Relaxed structures from a DFT study of the etch step (*O)SiF3 + HF(g) → *OH + SiF4(g) (HF breaking the last Si-O back bond, with a neighbouring group of the surface as the proton's relay; once the site has reacted with 2 HF) on α-cristobalite SiO2(101) with 4.9 single silanols per nm²

They can include metastable forms and reference structures, such as a clean host or a free molecule. Learned potentials proposed many of the starting structures, and made any amorphous part.

A slab (F4H18O63Si32), relaxed in r2SCAN+rVV10 with the first 40 atoms held:
117
Lattice="12.8567 0 0 -2.0524 12.6918 0 0 0 25" pbc="T T F"
H 7.08 2.814 6
H 3.353 5.987 6
H -0.375 9.16 6
H 8.755 12.333 6
H 1.73 0.184 6.474
H 10.859 3.357 6.474
H 7.132 6.53 6.474
H 3.405 9.703 6.474
O 5.86 1.102 7.332
O 2.133 4.275 7.332
O 11.262 7.448 7.332
O 7.535 10.621 7.332
Si 6.589 2.542 7.355
Si 2.862 5.715 7.355
Si -0.866 8.888 7.355
Si 8.264 12.061 7.355
Si 2.254 0.295 7.843
O 9.267 0.518 7.774
Si 11.383 3.467 7.843
O 5.539 3.691 7.774
Si 7.656 6.64 7.843
O 1.812 6.864 7.774
Si 3.929 9.813 7.843
O 10.941 10.037 7.774
O 0 2.816 7.898
O 9.129 5.989 7.898
O 5.402 9.162 7.898
O 1.675 12.335 7.898
Si 5.232 0.017 8.345
O 2.383 1.84 8.29
Si 1.505 3.19 8.345
O 11.512 5.013 8.29
Si 10.634 6.363 8.345
O 7.785 8.186 8.29
Si 6.907 9.536 8.345
O 4.058 11.358 8.29
O 7.806 2.577 8.414
O 4.078 5.75 8.414
O 0.351 8.923 8.414
O 9.481 12.096 8.414
Si 9.101 1.715 8.844
Si 5.375 4.892 8.85
Si 1.651 8.065 8.849
Si 10.779 11.238 8.849
O 10.403 2.669 8.868
O 6.681 5.845 8.862
O 2.954 9.021 8.86
O -0.778 12.194 8.858
O 5.271 0.622 9.849
O 1.534 3.877 9.803
O 10.649 7.015 9.826
O 6.979 10.151 9.83
O 8.889 1.082 10.333
O 5.182 4.304 10.338
O 1.468 7.485 10.34
O 10.566 10.667 10.342
H 5.457 11.974 10.824
O 1.604 11.75 11.185
Si 4.517 0.434 11.278
O 0.13 2.273 11.273
Si 0.909 3.688 11.275
O 9.076 5.565 11.336
Si 9.999 6.894 11.292
Si 6.269 9.984 11.269
O 5.483 8.583 11.356
O 5.238 11.238 11.413
O 3.569 1.711 11.569
O -0.104 4.902 11.61
O 9.054 8.164 11.61
Si 9.512 1.447 11.789
Si -1.756 10.932 11.849
O 9.63 3.048 11.932
Si 5.692 4.53 11.858
Si 1.97 7.762 11.857
O 10.958 0.783 11.983
O 7.169 3.893 12.05
O 3.421 7.103 12.097
O -0.349 10.186 12.07
O -1.541 12.505 12.129
O 5.822 6.104 12.195
O 2.091 9.339 12.159
Si 12.497 1.154 12.333
Si 8.7 4.317 12.272
Si 1.178 10.666 12.321
O 2.087 3.717 12.377
O 11.149 6.809 12.419
Si 4.959 7.459 12.41
O 7.41 10.056 12.416
H 4.172 12.347 12.445
O 5.555 0.357 12.522
Si 3.379 2.809 12.757
O 4.679 3.767 12.849
Si -0.338 6.016 12.768
O 0.907 7.041 12.837
Si 8.782 9.267 12.762
O 8.522 0.844 12.915
O 10.003 10.313 12.868
O -0.125 1.671 13.848
O 9.044 4.641 13.849
O 1.285 11.3 13.804
O 5.091 7.995 13.929
H 1.994 11.927 13.98
O 3.157 2.117 14.2
O -0.593 5.337 14.218
H 9.051 5.546 14.173
O 8.577 8.465 14.17
H 11.991 2.116 14.292
H 5.963 8.226 14.261
Si 8.438 0.213 14.377
H 2.268 1.795 14.386
F 5.402 11.681 14.368
H 9.958 3.51 14.538
H 0.171 5.009 14.698
F 10.388 2.7 14.822
F 7.781 12.375 14.86
H 8.913 8.886 14.965
F 7.889 1.247 15.411

A slab (F4H18O63Si32), relaxed in r2SCAN+rVV10 with the first 40 atoms held:
117
Lattice="12.8567 0 0 -2.0524 12.6918 0 0 0 25" pbc="T T F"
H 7.08 2.814 6
H 3.353 5.987 6
H -0.375 9.16 6
H 8.755 12.333 6
H 1.73 0.184 6.474
H 10.859 3.357 6.474
H 7.132 6.53 6.474
H 3.405 9.703 6.474
O 5.86 1.102 7.332
O 2.133 4.275 7.332
O 11.262 7.448 7.332
O 7.535 10.621 7.332
Si 6.589 2.542 7.355
Si 2.862 5.715 7.355
Si -0.866 8.888 7.355
Si 8.264 12.061 7.355
Si 2.254 0.295 7.843
O 9.267 0.518 7.774
Si 11.383 3.467 7.843
O 5.539 3.691 7.774
Si 7.656 6.64 7.843
O 1.812 6.864 7.774
Si 3.929 9.813 7.843
O 10.941 10.037 7.774
O 0 2.816 7.898
O 9.129 5.989 7.898
O 5.402 9.162 7.898
O 1.675 12.335 7.898
Si 5.232 0.017 8.345
O 2.383 1.84 8.29
Si 1.505 3.19 8.345
O 11.512 5.013 8.29
Si 10.634 6.363 8.345
O 7.785 8.186 8.29
Si 6.907 9.536 8.345
O 4.058 11.358 8.29
O 7.806 2.577 8.414
O 4.078 5.75 8.414
O 0.351 8.923 8.414
O 9.481 12.096 8.414
Si 10.78 11.24 8.849
Si 9.104 1.714 8.85
O 10.404 2.67 8.864
Si 5.379 4.892 8.853
O 6.679 5.85 8.86
Si 1.649 8.064 8.853
O 2.953 9.019 8.861
O -0.776 12.194 8.859
O 5.255 0.619 9.847
O 1.54 3.896 9.793
O 10.627 7.044 9.811
O 6.954 10.15 9.829
O 8.92 1.079 10.342
O 5.225 4.301 10.348
O 1.449 7.488 10.349
O 10.571 10.684 10.348
H 5.455 12.044 10.826
O 0.078 2.291 11.205
Si 0.861 3.704 11.236
O 1.583 11.764 11.225
Si 4.489 0.455 11.269
O 9.033 5.617 11.314
Si 9.938 6.957 11.262
Si 6.199 10.022 11.251
O 5.385 8.636 11.355
O 5.173 11.284 11.354
O 3.529 1.738 11.514
O -0.163 4.917 11.546
O 9.012 8.238 11.573
Si 9.475 1.504 11.819
O 9.566 3.11 11.868
Si 5.666 4.574 11.886
Si 1.909 7.748 11.883
Si 11.047 10.973 11.869
O 10.923 0.882 12.115
O -0.393 10.26 12.147
O -1.606 12.548 12.149
O 7.138 3.98 12.203
O 5.758 6.155 12.177
O 3.363 7.118 12.156
O 2.021 9.328 12.191
Si 12.481 1.23 12.347
Si 8.687 4.392 12.3
O 2.015 3.732 12.368
O 11.106 6.891 12.38
Si 4.904 7.506 12.425
O 7.33 10.103 12.404
Si 1.15 10.678 12.355
O 5.525 0.455 12.515
H 4.144 12.447 12.468
Si 3.321 2.83 12.698
Si -0.429 6.013 12.71
O 4.605 3.802 12.828
O 0.835 7.006 12.847
Si 8.698 9.316 12.751
O 8.437 0.895 12.895
O 9.938 10.343 12.863
O -0.103 1.881 13.807
O 1.334 11.306 13.844
O 9.08 4.772 13.851
O 5.07 8.046 13.937
H 9.984 5.115 13.978
H 0.81 1.832 14.13
O 2.94 2.087 14.097
O -0.845 5.26 14.097
O 8.379 8.584 14.164
H 2.22 11.278 14.214
H 3.451 1.309 14.341
H -0.467 4.394 14.296
H 5.953 8.253 14.263
F 5.24 11.73 14.255
Si 8.228 0.307 14.367
H 9.448 3.337 14.625
H 9.096 8.219 14.686
F 9.849 2.506 14.848
F 7.497 12.496 15.031
F 7.453 1.302 15.291

A slab (F4H18O63Si32), relaxed in r2SCAN+rVV10 with the first 40 atoms held:
117
Lattice="12.8567 0 0 -2.0524 12.6918 0 0 0 25" pbc="T T F"
H 7.08 2.814 6
H 3.353 5.987 6
H -0.375 9.16 6
H 8.755 12.333 6
H 1.73 0.184 6.474
H 10.859 3.357 6.474
H 7.132 6.53 6.474
H 3.405 9.703 6.474
O 5.86 1.102 7.332
O 2.133 4.275 7.332
O 11.262 7.448 7.332
O 7.535 10.621 7.332
Si 6.589 2.542 7.355
Si 2.862 5.715 7.355
Si -0.866 8.888 7.355
Si 8.264 12.061 7.355
Si 2.254 0.295 7.843
O 9.267 0.518 7.774
Si 11.383 3.467 7.843
O 5.539 3.691 7.774
Si 7.656 6.64 7.843
O 1.812 6.864 7.774
Si 3.929 9.813 7.843
O 10.941 10.037 7.774
O 0 2.816 7.898
O 9.129 5.989 7.898
O 5.402 9.162 7.898
O 1.675 12.335 7.898
Si 5.232 0.017 8.345
O 2.383 1.84 8.29
Si 1.505 3.19 8.345
O 11.512 5.013 8.29
Si 10.634 6.363 8.345
O 7.785 8.186 8.29
Si 6.907 9.536 8.345
O 4.058 11.358 8.29
O 7.806 2.577 8.414
O 4.078 5.75 8.414
O 0.351 8.923 8.414
O 9.481 12.096 8.414
Si 9.104 1.717 8.848
Si 1.653 8.067 8.847
Si 10.778 11.237 8.843
O 10.407 2.674 8.866
Si 5.375 4.889 8.856
O 6.68 5.842 8.863
O 2.955 9.025 8.867
O -0.776 12.193 8.865
O 5.26 0.643 9.828
O 1.526 3.878 9.807
O 10.659 6.993 9.832
O 6.912 10.173 9.828
O 8.943 1.114 10.346
O 5.171 4.298 10.346
O 1.478 7.498 10.344
O 10.562 10.647 10.329
Si 4.591 0.421 11.278
O 0.219 2.198 11.277
Si 0.935 3.655 11.286
O 9.175 5.435 11.328
Si 10.035 6.805 11.307
O 5.708 8.316 11.269
Si 6.274 9.834 11.271
O 1.757 11.687 11.26
O 3.516 1.596 11.564
O 9.061 8.052 11.636
O 5.048 10.86 11.593
O -0.109 4.816 11.68
Si 9.545 1.383 11.815
Si -1.73 10.834 11.83
Si 5.724 4.403 11.867
Si 2.023 7.701 11.855
H 4.243 10.425 11.899
O 11.014 0.747 12.019
O 7.212 3.786 11.972
O 3.49 7.062 12.026
O -0.284 10.129 11.976
O 9.659 2.956 12.132
O 2.168 9.28 12.23
O -1.508 12.405 12.166
H 6.513 0.027 12.304
Si 12.56 1.075 12.306
Si 8.715 4.259 12.335
O 5.829 5.938 12.344
Si 1.225 10.597 12.324
O 2.135 3.69 12.366
O 11.215 6.79 12.41
Si 5.04 7.34 12.389
O 7.458 10.036 12.362
O 5.693 0.519 12.453
Si 3.37 2.714 12.727
O 4.723 3.584 12.839
Si -0.297 5.974 12.817
O 0.968 6.984 12.833
Si 8.779 9.185 12.76
O 8.578 0.629 12.883
O 10.066 10.169 12.851
O -0.127 1.646 13.845
O 5.118 8.039 13.845
O 1.332 11.291 13.793
O 8.876 4.817 13.851
O 2.919 1.992 14.122
H 0.788 1.771 14.154
H 5.989 8.217 14.218
O 8.407 8.513 14.191
O -0.389 5.384 14.307
Si 8.612 0.044 14.37
H 3.383 1.18 14.356
H 11.674 2.504 14.537
H 9.246 4.2 14.491
H 11.843 4.679 14.528
H 8.94 7.777 14.505
F 5.522 11.576 14.514
H 1.403 10.717 14.559
F 7.983 12.196 14.744
F 11.002 3.095 14.915
F 8.234 1.162 15.4

A slab (H18O63Si31), relaxed in r2SCAN+rVV10 with the first 40 atoms held:
112
Lattice="12.8567 0 0 -2.0524 12.6918 0 0 0 25" pbc="T T F"
H 7.08 2.814 6
H 3.353 5.987 6
H -0.375 9.16 6
H 8.755 12.333 6
H 1.73 0.184 6.474
H 10.859 3.357 6.474
H 7.132 6.53 6.474
H 3.405 9.703 6.474
O 5.86 1.102 7.332
O 2.133 4.275 7.332
O 11.262 7.448 7.332
O 7.535 10.621 7.332
Si 6.589 2.542 7.355
Si 2.862 5.715 7.355
Si -0.866 8.888 7.355
Si 8.264 12.061 7.355
Si 2.254 0.295 7.843
O 9.267 0.518 7.774
Si 11.383 3.467 7.843
O 5.539 3.691 7.774
Si 7.656 6.64 7.843
O 1.812 6.864 7.774
Si 3.929 9.813 7.843
O 10.941 10.037 7.774
O 0 2.816 7.898
O 9.129 5.989 7.898
O 5.402 9.162 7.898
O 1.675 12.335 7.898
Si 5.232 0.017 8.345
O 2.383 1.84 8.29
Si 1.505 3.19 8.345
O 11.512 5.013 8.29
Si 10.634 6.363 8.345
O 7.785 8.186 8.29
Si 6.907 9.536 8.345
O 4.058 11.358 8.29
O 7.806 2.577 8.414
O 4.078 5.75 8.414
O 0.351 8.923 8.414
O 9.481 12.096 8.414
Si 9.11 1.722 8.849
Si 10.776 11.236 8.85
O 10.407 2.68 8.862
Si 5.378 4.893 8.851
O 6.678 5.85 8.861
Si 1.648 8.065 8.854
O 2.951 9.026 8.864
O -0.772 12.186 8.863
O 1.513 3.844 9.817
O 10.649 7.014 9.819
O 6.922 10.155 9.831
O 5.299 0.575 9.871
O 8.936 1.144 10.344
O 5.196 4.296 10.337
O 10.536 10.659 10.335
O 1.448 7.504 10.353
H 4.888 11.623 10.832
O 0.04 2.195 11.23
O 9.114 5.411 11.218
Si 4.524 0.515 11.3
Si 0.817 3.616 11.25
Si 9.947 6.8 11.25
O 5.466 8.518 11.304
Si 6.259 9.925 11.285
O 3.442 1.724 11.41
O 1.709 11.776 11.37
O -0.205 4.83 11.557
O 8.956 8.032 11.569
O 5.274 11.187 11.601
Si 9.398 1.427 11.878
Si 5.64 4.519 11.88
Si 1.902 7.717 11.895
Si 11.036 10.876 11.859
O -0.356 10.23 12.034
O 3.368 7.097 12.133
O 10.852 0.785 12.157
O 9.533 3.003 12.193
O 7.113 3.915 12.15
O 5.746 6.084 12.238
O -1.682 12.445 12.213
O 2.006 9.283 12.284
Si 12.41 1.138 12.369
O 1.958 3.657 12.398
Si 8.653 4.346 12.357
O 11.094 6.791 12.392
Si 4.915 7.457 12.412
O 7.4 9.981 12.421
Si 1.162 10.656 12.398
O 5.5 0.703 12.563
H 6.445 0.928 12.577
H 6.008 12.527 12.633
Si 3.282 2.76 12.661
Si -0.433 5.931 12.726
O 8.266 0.768 12.837
O 4.565 3.736 12.796
O 0.833 6.933 12.827
Si 8.729 9.116 12.756
O 9.993 10.123 12.841
O -0.176 1.795 13.834
O 8.893 5.021 13.821
O 5.076 8.058 13.903
O 1.285 11.322 13.876
O 2.945 1.958 14.038
H 0.742 1.745 14.14
O -0.776 5.19 14.135
H 9.796 4.959 14.163
H 5.967 8.214 14.235
O 8.42 8.361 14.16
H 3.496 1.197 14.251
H -0.358 4.34 14.311
H 8.727 7.454 14.263
H 1.235 10.744 14.64

A slab (H18O63Si31), relaxed in r2SCAN+rVV10 with the first 40 atoms held:
112
Lattice="12.8567 0 0 -2.0524 12.6918 0 0 0 25" pbc="T T F"
H 7.08 2.814 6
H 3.353 5.987 6
H -0.375 9.16 6
H 8.755 12.333 6
H 1.73 0.184 6.474
H 10.859 3.357 6.474
H 7.132 6.53 6.474
H 3.405 9.703 6.474
O 5.86 1.102 7.332
O 2.133 4.275 7.332
O 11.262 7.448 7.332
O 7.535 10.621 7.332
Si 6.589 2.542 7.355
Si 2.862 5.715 7.355
Si -0.866 8.888 7.355
Si 8.264 12.061 7.355
Si 2.254 0.295 7.843
O 9.267 0.518 7.774
Si 11.383 3.467 7.843
O 5.539 3.691 7.774
Si 7.656 6.64 7.843
O 1.812 6.864 7.774
Si 3.929 9.813 7.843
O 10.941 10.037 7.774
O 0 2.816 7.898
O 9.129 5.989 7.898
O 5.402 9.162 7.898
O 1.675 12.335 7.898
Si 5.232 0.017 8.345
O 2.383 1.84 8.29
Si 1.505 3.19 8.345
O 11.512 5.013 8.29
Si 10.634 6.363 8.345
O 7.785 8.186 8.29
Si 6.907 9.536 8.345
O 4.058 11.358 8.29
O 7.806 2.577 8.414
O 4.078 5.75 8.414
O 0.351 8.923 8.414
O 9.481 12.096 8.414
Si 9.111 1.723 8.846
O 10.408 2.681 8.86
Si 5.378 4.892 8.85
O 6.679 5.848 8.862
Si 1.649 8.065 8.853
O 2.951 9.021 8.865
Si 10.775 11.237 8.85
O -0.774 12.188 8.865
O 5.25 0.618 9.847
O 1.526 3.835 9.821
O 10.68 7.024 9.812
O 6.903 10.147 9.84
O 5.198 4.295 10.341
O 10.53 10.671 10.341
O 8.961 1.165 10.353
O 1.447 7.491 10.35
O 0.085 2.169 11.246
O 9.101 5.446 11.182
Si 9.966 6.813 11.234
Si 4.529 0.429 11.276
Si 0.849 3.597 11.26
O 5.412 8.549 11.307
Si 6.232 9.944 11.3
O 1.671 11.713 11.283
O 3.541 1.686 11.517
O 8.99 8.05 11.549
O -0.185 4.795 11.577
O 5.239 11.17 11.675
Si 9.44 1.479 11.87
Si 5.662 4.53 11.875
Si 1.903 7.689 11.892
Si 11.023 10.866 11.869
O -0.378 10.194 12.04
H 5.733 11.952 11.996
O 9.593 3.064 12.141
O 7.139 3.918 12.143
O 3.367 7.068 12.14
O 10.866 0.81 12.199
O 5.766 6.099 12.216
O -1.677 12.43 12.246
Si 8.676 4.379 12.325
O 1.998 9.256 12.285
Si 12.434 1.133 12.395
O 2.005 3.644 12.394
O 11.103 6.765 12.384
Si 4.91 7.46 12.406
O 7.412 9.957 12.407
Si 1.144 10.621 12.354
O 5.582 0.469 12.527
Si 3.327 2.766 12.711
Si -0.428 5.907 12.731
H 3.935 12.292 12.669
O 8.342 0.78 12.848
H 7.437 1.13 12.812
O 4.611 3.743 12.823
O 0.837 6.908 12.83
Si 8.733 9.106 12.751
O 9.989 10.122 12.862
O 8.913 5.051 13.793
O 1.316 11.341 13.81
O -0.146 1.804 13.853
O 5.076 8.037 13.907
O 2.983 1.998 14.106
H 9.819 5 14.13
O -0.783 5.174 14.143
O 8.429 8.322 14.142
H 0.774 1.775 14.154
H 8.708 7.402 14.214
H 5.969 8.211 14.224
H 3.454 1.174 14.276
H -0.397 4.307 14.308
H 1.234 10.786 14.589

A slab (H18O63Si31), relaxed in r2SCAN+rVV10 with the first 40 atoms held:
112
Lattice="12.8567 0 0 -2.0524 12.6918 0 0 0 25" pbc="T T F"
H 7.08 2.814 6
H 3.353 5.987 6
H -0.375 9.16 6
H 8.755 12.333 6
H 1.73 0.184 6.474
H 10.859 3.357 6.474
H 7.132 6.53 6.474
H 3.405 9.703 6.474
O 5.86 1.102 7.332
O 2.133 4.275 7.332
O 11.262 7.448 7.332
O 7.535 10.621 7.332
Si 6.589 2.542 7.355
Si 2.862 5.715 7.355
Si -0.866 8.888 7.355
Si 8.264 12.061 7.355
Si 2.254 0.295 7.843
O 9.267 0.518 7.774
Si 11.383 3.467 7.843
O 5.539 3.691 7.774
Si 7.656 6.64 7.843
O 1.812 6.864 7.774
Si 3.929 9.813 7.843
O 10.941 10.037 7.774
O 0 2.816 7.898
O 9.129 5.989 7.898
O 5.402 9.162 7.898
O 1.675 12.335 7.898
Si 5.232 0.017 8.345
O 2.383 1.84 8.29
Si 1.505 3.19 8.345
O 11.512 5.013 8.29
Si 10.634 6.363 8.345
O 7.785 8.186 8.29
Si 6.907 9.536 8.345
O 4.058 11.358 8.29
O 7.806 2.577 8.414
O 4.078 5.75 8.414
O 0.351 8.923 8.414
O 9.481 12.096 8.414
Si 9.106 1.718 8.854
O 10.407 2.672 8.862
Si 5.378 4.892 8.851
O 6.677 5.849 8.86
Si 1.649 8.065 8.855
O 2.952 9.022 8.862
Si 10.776 11.238 8.851
O -0.773 12.188 8.863
O 5.26 0.612 9.85
O 1.535 3.859 9.81
O 10.667 7.046 9.804
O 6.943 10.147 9.833
O 5.201 4.298 10.342
O 10.537 10.686 10.347
O 8.923 1.13 10.359
O 1.456 7.503 10.357
H 5.52 12.055 10.993
O 0.077 2.23 11.236
O 9.022 5.569 11.196
Si 9.941 6.897 11.23
Si 4.548 0.453 11.293
Si 0.855 3.648 11.251
O 5.376 8.619 11.349
Si 6.215 9.996 11.268
O 1.652 11.759 11.308
O 5.191 11.254 11.427
O 3.581 1.723 11.543
O 9.006 8.17 11.535
O -0.168 4.858 11.557
Si 9.43 1.548 11.864
O 9.622 3.154 11.948
Si 5.669 4.564 11.872
Si 1.895 7.726 11.902
Si 11.012 10.925 11.875
O 7.142 3.956 12.148
O -0.398 10.242 12.081
O 10.861 0.881 12.187
O 5.762 6.144 12.173
O 3.357 7.11 12.177
O -1.679 12.495 12.216
Si 8.683 4.423 12.29
O 1.983 9.297 12.277
Si 12.427 1.194 12.383
O 2.014 3.683 12.382
O 11.084 6.814 12.374
Si 4.905 7.493 12.424
O 7.356 10.043 12.409
Si 1.132 10.663 12.378
O 5.646 0.483 12.498
H 4.125 12.36 12.539
Si 3.338 2.815 12.718
Si -0.444 5.956 12.716
Si 8.697 9.209 12.742
O 4.614 3.801 12.836
O 0.816 6.962 12.839
O 8.378 0.989 12.944
H 7.444 1.224 12.855
O 9.946 10.23 12.873
O -0.144 1.859 13.843
O 8.966 4.995 13.787
O 1.316 11.367 13.837
O 5.101 8.032 13.935
H 0.776 1.822 14.145
O 2.98 2.061 14.118
H 9.887 4.965 14.086
O -0.81 5.205 14.116
O 8.369 8.412 14.121
H 6.002 8.203 14.235
H 3.469 1.257 14.321
H -0.401 4.35 14.29
H 8.781 7.555 14.269
H 1.249 10.809 14.614

A slab (H18O63Si31), relaxed in r2SCAN+rVV10 with the first 40 atoms held:
112
Lattice="12.8567 0 0 -2.0524 12.6918 0 0 0 25" pbc="T T F"
H 7.08 2.814 6
H 3.353 5.987 6
H -0.375 9.16 6
H 8.755 12.333 6
H 1.73 0.184 6.474
H 10.859 3.357 6.474
H 7.132 6.53 6.474
H 3.405 9.703 6.474
O 5.86 1.102 7.332
O 2.133 4.275 7.332
O 11.262 7.448 7.332
O 7.535 10.621 7.332
Si 6.589 2.542 7.355
Si 2.862 5.715 7.355
Si -0.866 8.888 7.355
Si 8.264 12.061 7.355
Si 2.254 0.295 7.843
O 9.267 0.518 7.774
Si 11.383 3.467 7.843
O 5.539 3.691 7.774
Si 7.656 6.64 7.843
O 1.812 6.864 7.774
Si 3.929 9.813 7.843
O 10.941 10.037 7.774
O 0 2.816 7.898
O 9.129 5.989 7.898
O 5.402 9.162 7.898
O 1.675 12.335 7.898
Si 5.232 0.017 8.345
O 2.383 1.84 8.29
Si 1.505 3.19 8.345
O 11.512 5.013 8.29
Si 10.634 6.363 8.345
O 7.785 8.186 8.29
Si 6.907 9.536 8.345
O 4.058 11.358 8.29
O 7.806 2.577 8.414
O 4.078 5.75 8.414
O 0.351 8.923 8.414
O 9.481 12.096 8.414
Si 10.777 11.239 8.848
Si 9.107 1.717 8.858
O 10.407 2.677 8.857
Si 5.378 4.889 8.856
O 6.678 5.847 8.861
Si 1.649 8.064 8.852
O 2.954 9.024 8.875
O -0.771 12.187 8.865
O 5.245 0.624 9.838
O 1.549 3.851 9.814
O 10.669 7.038 9.809
O 6.883 10.16 9.834
O 10.547 10.672 10.342
O 8.953 1.144 10.358
O 5.198 4.298 10.351
O 1.453 7.489 10.351
O 0.14 2.172 11.234
O 9.084 5.499 11.203
Si 9.973 6.848 11.246
O 5.609 8.324 11.247
Si 4.602 0.388 11.297
Si 0.898 3.599 11.261
Si 6.216 9.83 11.267
O 1.779 11.646 11.294
H 4.11 10.384 11.506
O 3.547 1.568 11.611
O -0.134 4.794 11.597
O 9.017 8.102 11.576
O 4.961 10.831 11.599
Si 9.479 1.484 11.862
Si 5.709 4.432 11.885
Si 1.942 7.667 11.884
Si 11.05 10.883 11.863
O 9.697 3.089 12.012
O -0.355 10.185 12.032
O 10.917 0.804 12.148
O 7.201 3.84 12.074
O 3.417 7.052 12.085
O -1.615 12.443 12.232
Si 8.725 4.346 12.286
O 5.781 5.97 12.347
O 2.051 9.238 12.281
O 5.749 0.428 12.446
Si 12.472 1.138 12.375
O 2.075 3.629 12.376
O 11.137 6.778 12.372
Si 4.974 7.361 12.398
O 7.373 10.02 12.375
Si 1.17 10.597 12.365
H 4.322 12.373 12.369
Si 3.352 2.707 12.746
Si -0.401 5.914 12.734
Si 8.712 9.186 12.742
O 4.687 3.609 12.832
O 0.879 6.906 12.838
H 7.523 1.16 12.877
O 9.982 10.186 12.858
O 8.452 0.905 12.957
O -0.124 1.81 13.837
O 8.933 4.945 13.786
O 1.317 11.313 13.82
O 5.086 8.062 13.85
H 9.834 4.899 14.132
O 8.365 8.436 14.142
H 0.792 1.779 14.151
O 2.954 2.012 14.166
O -0.76 5.196 14.151
H 5.968 8.244 14.194
H -0.37 4.332 14.323
H 8.766 7.579 14.312
H 3.418 1.198 14.391
H 1.191 10.774 14.603

A slab (H18O63Si31), relaxed in r2SCAN+rVV10 with the first 40 atoms held:
112
Lattice="12.8567 0 0 -2.0524 12.6918 0 0 0 25" pbc="T T F"
H 7.08 2.814 6
H 3.353 5.987 6
H -0.375 9.16 6
H 8.755 12.333 6
H 1.73 0.184 6.474
H 10.859 3.357 6.474
H 7.132 6.53 6.474
H 3.405 9.703 6.474
O 5.86 1.102 7.332
O 2.133 4.275 7.332
O 11.262 7.448 7.332
O 7.535 10.621 7.332
Si 6.589 2.542 7.355
Si 2.862 5.715 7.355
Si -0.866 8.888 7.355
Si 8.264 12.061 7.355
Si 2.254 0.294 7.843
O 9.266 0.518 7.774
Si 11.383 3.467 7.843
O 5.539 3.691 7.774
Si 7.656 6.64 7.843
O 1.812 6.864 7.774
Si 3.929 9.813 7.843
O 10.942 10.037 7.774
O 0 2.816 7.898
O 9.129 5.989 7.898
O 5.402 9.162 7.898
O 1.675 12.335 7.898
Si 5.232 0.017 8.345
O 2.383 1.84 8.29
Si 1.505 3.19 8.345
O 11.512 5.013 8.29
Si 10.634 6.363 8.345
O 7.785 8.186 8.29
Si 6.907 9.536 8.345
O 4.058 11.358 8.29
O 7.806 2.577 8.414
O 4.078 5.75 8.414
O 0.351 8.923 8.414
O 9.48 12.096 8.414
Si 9.11 1.722 8.849
Si 10.776 11.236 8.85
O 10.407 2.68 8.862
Si 5.378 4.892 8.852
O 6.677 5.85 8.861
Si 1.648 8.065 8.855
O 2.951 9.026 8.864
O -0.772 12.186 8.863
O 1.511 3.845 9.817
O 10.648 7.015 9.819
O 6.922 10.157 9.83
O 5.3 0.575 9.87
O 8.937 1.143 10.344
O 5.196 4.296 10.337
O 10.536 10.658 10.335
O 1.451 7.506 10.355
H 4.891 11.63 10.826
O 0.033 2.204 11.236
O 9.111 5.417 11.223
Si 4.523 0.519 11.299
Si 0.815 3.622 11.252
Si 9.945 6.805 11.251
O 5.465 8.523 11.305
Si 6.257 9.93 11.283
O 3.444 1.732 11.406
O 1.703 11.785 11.369
O -0.201 4.84 11.558
O 8.957 8.04 11.568
O 5.271 11.191 11.596
Si 9.396 1.43 11.878
Si 5.639 4.521 11.88
Si 1.904 7.724 11.897
Si 11.036 10.88 11.858
O -0.356 10.235 12.037
O 3.369 7.105 12.142
O 10.849 0.788 12.162
O 9.531 3.006 12.188
O 7.112 3.917 12.153
O 5.745 6.087 12.234
O -1.684 12.45 12.206
O 2.009 9.29 12.281
Si 12.408 1.141 12.371
O 1.957 3.661 12.398
Si 8.652 4.348 12.359
O 11.093 6.797 12.393
Si 4.918 7.461 12.414
O 7.399 9.989 12.419
Si 1.162 10.661 12.397
O 5.5 0.705 12.562
H 6.444 0.934 12.575
H 6.005 12.532 12.632
Si 3.281 2.763 12.66
Si -0.432 5.941 12.727
O 8.262 0.772 12.836
O 4.563 3.74 12.798
O 0.833 6.944 12.83
Si 8.727 9.124 12.754
O 9.993 10.128 12.843
O -0.176 1.789 13.839
O 8.893 5.018 13.825
O 5.091 8.059 13.905
O 1.288 11.323 13.878
O 2.942 1.957 14.034
H 0.744 1.743 14.141
O -0.777 5.203 14.137
H 3.489 1.192 14.245
H 9.797 4.961 14.163
H 5.987 8.206 14.231
O 8.409 8.371 14.157
H -0.342 4.366 14.329
H 8.74 7.474 14.277
H 1.288 10.737 14.637
